Relaxed structures: In0.25Al0.1875Ga0.5625As/In0.1875Ga0.8125As0.75Sb0.25 on GaAs(001)

Each layer is strained to the substrate's lattice, and an alloy is one quasirandom cell.

A superlattice of the two layers (Al5As42Ga31In12Sb6), relaxed in r2SCAN:
96
Lattice="7.9917 0 0 0 7.9917 0 0 0 35.6835" pbc="T T T"
Ga 0.007 4.063 0.694
In 7.962 7.917 0.696
Ga 3.995 4.135 0.827
In 4.044 7.801 0.814
As 1.956 4.149 2.159
As 6.045 4.055 2.21
As 1.972 7.849 2.323
As 6.04 7.969 2.441
In 1.977 2.047 3.679
Al 6.026 2.069 3.696
Ga 1.944 5.949 3.788
Al 6.039 5.949 3.769
As 3.996 5.888 5.107
As 4.093 2.109 5.151
As 7.907 2.007 5.256
As 7.984 5.981 5.254
Ga 4.005 4.01 6.638
In 4.011 7.983 6.635
Ga 7.982 -0.001 6.677
Ga 7.985 3.994 6.661
As 2.003 3.993 8.048
As 5.99 3.997 8.059
As 1.919 0.008 8.173
As 6.081 0 8.192
Ga 1.984 2.048 9.531
Al 6.009 2.045 9.524
Ga 1.982 5.95 9.521
Ga 6.009 5.947 9.508
As 4.003 2.088 10.911
As 7.986 2.109 10.948
As 4.012 5.919 10.897
As 7.975 5.898 10.933
In 4.017 0.003 12.447
Ga 4.019 4.01 12.406
In 7.969 0 12.454
Ga 7.967 4.012 12.454
As 2.01 4.076 13.793
As 5.978 3.986 13.914
As 2.001 7.922 14.031
As 5.988 0.034 14.12
In 1.998 2.082 15.445
Ga 2.011 5.925 15.371
Al 5.978 5.958 15.38
Al 5.987 2.056 15.468
As 0.004 5.94 16.758
As 3.99 5.944 16.81
As 4.076 2.047 16.985
As 7.905 2.05 16.976
Ga 0.051 7.913 18.191
Ga 3.934 7.938 18.234
Ga 7.968 4.084 18.341
Ga 4.012 4.057 18.376
As 1.979 4.111 19.728
As 1.975 7.861 19.669
As 6.008 4.14 19.798
Sb 6.007 7.893 19.768
In 1.935 1.973 21.162
Ga 1.991 5.995 21.273
In 6.106 2.1 21.358
Ga 5.995 5.936 21.43
As 0.037 5.98 22.788
As 3.953 5.973 22.786
As 0.096 2.004 22.986
Sb 3.947 1.994 22.979
Ga 0.078 4.046 24.304
Ga 0.065 7.936 24.286
Ga 3.902 4.133 24.382
Ga 3.928 7.831 24.366
As 1.971 4.12 25.803
As 1.977 7.867 25.788
Sb 6.004 4.016 25.899
Sb 6.01 7.964 25.897
In 1.997 2.002 27.289
Ga 1.981 5.99 27.323
Ga 5.989 1.991 27.525
Ga 6.007 5.995 27.529
As 0.058 5.987 28.823
As 3.937 5.987 28.815
As 4.011 2 28.942
As 7.969 1.999 28.943
Ga 0.016 4.05 30.296
Ga 3.979 4.039 30.307
Ga 0.081 7.933 30.271
Ga 3.895 7.944 30.279
As 1.989 4.084 31.723
As 6.002 4.119 31.683
As 1.982 7.868 31.78
Sb 5.991 7.899 31.784
In 1.94 2.005 33.246
In 6.081 2.142 33.322
Ga 2 5.938 33.309
Ga 5.987 5.872 33.362
As 7.99 5.883 34.749
As 3.996 5.863 34.773
As 0.037 2.094 34.988
Sb 3.985 2.069 35.023
